Relaxed structures: Fm-3m LaS(100) on Pm-3m NbIr3(100)

4 cells of LaS(100) on 5 of NbIr3(100), with [01-1] along [012]; the film is strained by +4.8% and +4.8% in the plane and −1.8% along its normal. The learned potential PET-MAD placed the film on the substrate, for up to three pairs of terminations. DFT then relaxed up to 6 Å on each side of the interface, with the rest of the substrate held and the rest of the film rigid, and the same atoms of each slab alone.

The interface (45 Ir, 16 La, 15 Nb and 16 S atoms), relaxed in r2SCAN+rVV10:
92
Lattice="3.8878 7.7755 0 -7.7755 3.8878 0 0 0 34.56" pbc="T T F"
Ir -1.941 1.939 6.907
Nb -7.77 3.886 6.889
Nb -3.882 3.886 6.889
Nb 0.006 3.886 6.889
Ir -5.828 5.827 6.907
Ir -1.941 5.827 6.907
Ir 1.947 5.827 6.907
Nb -3.882 7.774 6.889
Nb 0.006 7.774 6.889
Ir -1.941 9.715 6.907
Ir 0.002 1.939 8.775
Ir -5.829 3.886 8.775
Ir -1.942 3.886 8.775
Ir -3.886 5.826 8.775
Ir 0.002 5.826 8.775
Ir -5.829 7.774 8.775
Ir -1.942 7.774 8.775
Ir 1.946 7.774 8.775
Ir -3.886 9.714 8.775
Ir 0.002 9.714 8.775
Ir -1.944 1.942 10.737
Ir -5.832 5.83 10.737
Ir -1.944 5.83 10.737
Ir 1.944 5.83 10.737
Ir -1.944 9.718 10.737
Nb -7.773 3.888 10.786
Nb -3.886 3.888 10.786
Nb 0.002 3.888 10.786
Nb -3.886 7.775 10.786
Nb 0.002 7.775 10.786
Ir 0.002 1.942 12.667
Ir -5.832 3.879 12.665
Ir -1.941 3.894 12.666
Ir 1.94 3.882 12.674
Ir -3.884 5.832 12.683
Ir 0.004 5.821 12.67
Ir -1.941 7.775 12.691
Ir 1.952 7.779 12.672
Ir -3.888 9.727 12.669
Ir 0.001 9.716 12.682
Ir -1.906 1.957 14.608
Ir -5.867 5.812 14.608
Ir 1.95 5.834 14.627
Nb -3.884 3.891 14.697
Ir -1.916 5.773 14.662
Nb -3.847 7.79 14.651
Nb -0.032 7.754 14.651
Ir -1.968 9.778 14.66
Nb -0.019 3.925 14.752
Nb -3.863 11.627 14.762
Ir -3.897 5.854 16.422
Ir -5.783 7.756 16.412
Ir 1.904 7.794 16.422
Ir 0.013 9.698 16.411
Ir 0.002 1.946 16.463
Ir -1.936 7.775 16.453
Ir -5.807 3.908 16.623
Ir -1.954 3.864 16.621
Ir 0.016 5.896 16.606
Ir -3.897 9.65 16.604
La 0.943 3.79 18.85
La 3.065 7.87 18.839
La -2.754 5.949 18.891
La -1.015 9.597 18.895
S -1.973 3.062 19.007
S -5.683 4.709 19.007
S 0.135 6.677 19.017
S -3.908 8.867 19.018
S 1.044 3.86 21.848
S 2.979 7.799 21.845
La -1.901 2.936 21.871
La -5.742 4.835 21.872
S -2.858 5.851 21.868
La 0.091 6.78 21.882
La -3.845 8.766 21.882
S -0.895 9.696 21.869
S -1.878 2.912 24.768
La 1.041 3.887 24.781
S -5.766 4.856 24.768
La -2.847 5.831 24.781
S 0.066 6.8 24.768
La 2.985 7.775 24.781
S -3.822 8.744 24.768
La -0.903 9.719 24.781
La -1.878 2.911 27.514
La -5.766 4.855 27.514
La 0.066 6.799 27.514
La -3.822 8.743 27.514
S 1.04 3.88 27.751
S -2.847 5.824 27.751
S 2.984 7.768 27.751
S -0.903 9.712 27.751

The strained slab of Fm-3m LaS(100) alone (16 La and 16 S atoms), relaxed in r2SCAN+rVV10:
32
Lattice="3.8878 7.7755 0 -7.7755 3.8878 0 0 0 22.4" pbc="T T F"
S -1.855 2.91 6.784
S -5.743 4.853 6.784
S 0.088 6.797 6.784
S -3.799 8.741 6.784
La 1.058 3.884 7.021
La -2.829 5.828 7.021
La 3.002 7.772 7.021
La -0.886 9.716 7.021
La -1.857 2.914 9.761
S 1.058 3.885 9.765
La -5.745 4.858 9.761
S -2.829 5.829 9.765
La 0.087 6.802 9.761
S 3.002 7.772 9.765
La -3.801 8.746 9.761
S -0.885 9.716 9.765
S -1.859 2.91 12.634
La 1.06 3.885 12.646
S -5.747 4.854 12.634
La -2.828 5.829 12.646
S 0.085 6.798 12.634
La 3.003 7.773 12.646
S -3.803 8.742 12.634
La -0.884 9.717 12.646
La -1.859 2.909 15.379
La -5.747 4.853 15.379
La 0.085 6.797 15.379
La -3.803 8.741 15.379
S 1.059 3.878 15.616
S -2.829 5.822 15.616
S 3.003 7.766 15.616
S -0.885 9.71 15.616

The interface (45 Ir, 16 La, 15 Nb and 16 S atoms), relaxed in r2SCAN+rVV10:
92
Lattice="3.8878 7.7755 0 -7.7755 3.8878 0 0 0 34.56" pbc="T T F"
Ir -3.885 1.945 6.821
Ir 0.003 1.945 6.821
Ir -5.828 3.885 6.822
Ir -1.94 3.885 6.822
Ir -3.885 5.832 6.821
Ir 0.003 5.832 6.821
Ir -5.828 7.773 6.822
Ir -1.94 7.773 6.822
Ir 1.948 7.773 6.822
Ir -3.885 9.72 6.821
Ir -1.944 1.942 8.645
Nb -7.774 3.889 8.585
Nb -3.886 3.889 8.585
Nb 0.002 3.889 8.585
Ir -5.832 5.83 8.645
Ir -1.944 5.83 8.645
Ir 1.943 5.83 8.645
Nb -3.886 7.777 8.585
Nb 0.002 7.777 8.585
Ir -1.944 9.718 8.645
Ir 0 1.942 10.623
Ir -5.833 3.887 10.623
Ir -1.945 3.887 10.623
Ir 1.943 3.887 10.623
Ir -3.888 5.83 10.623
Ir 0 5.83 10.623
Ir -1.945 7.775 10.623
Ir 1.943 7.775 10.623
Ir -3.888 9.718 10.623
Ir 0 9.718 10.623
Nb -7.765 3.887 12.518
Nb -3.893 3.879 12.512
Nb -0.002 3.896 12.514
Ir -1.943 5.832 12.543
Nb -3.902 7.777 12.512
Nb 0.002 7.769 12.52
Ir -1.949 9.717 12.55
Ir -1.944 1.946 12.555
Ir -5.834 5.828 12.552
Ir 1.946 5.832 12.554
Ir 0.011 1.94 14.511
Ir -3.93 1.969 14.52
Ir -1.935 3.902 14.487
Ir 1.921 3.908 14.537
Ir -3.895 5.802 14.488
Ir 0.021 5.825 14.538
Ir 1.924 7.747 14.526
Ir -1.924 7.787 14.505
Ir -3.891 9.738 14.548
Ir -5.838 3.868 14.556
Nb -3.839 7.731 16.241
Ir -1.984 1.962 16.299
Ir -5.802 5.788 16.391
Ir -1.878 5.836 16.364
Nb 3.754 7.79 16.391
Nb -0.044 7.855 16.382
Nb 0.037 3.704 16.538
Nb -3.782 4.02 16.524
Ir 1.865 5.787 16.543
Ir -1.959 9.798 16.532
S 2.521 6.733 18.767
S -1.365 8.776 18.752
La -4.515 7.62 18.949
La -2.346 1.862 19.021
La -6.223 3.972 19.007
La -0.577 5.854 18.988
S 0.372 3.07 19.133
S -3.422 4.63 19.126
S -4.377 7.769 21.845
S -2.447 1.907 21.948
La 0.464 2.917 21.95
S -6.361 3.866 21.922
La -3.436 4.83 21.949
S -0.523 5.834 21.925
La 2.417 6.758 21.876
La -1.487 8.743 21.88
La -2.453 1.925 24.813
S 0.46 2.894 24.801
La -6.341 3.869 24.813
S -3.428 4.838 24.801
La -0.509 5.812 24.813
S 2.404 6.781 24.801
La -4.397 7.756 24.813
S -1.484 8.725 24.801
La 0.46 2.893 27.546
La -3.428 4.836 27.546
La 2.404 6.78 27.546
La -1.484 8.724 27.546
S -2.454 1.918 27.784
S -6.341 3.862 27.784
S -0.51 5.806 27.784
S -4.397 7.75 27.784
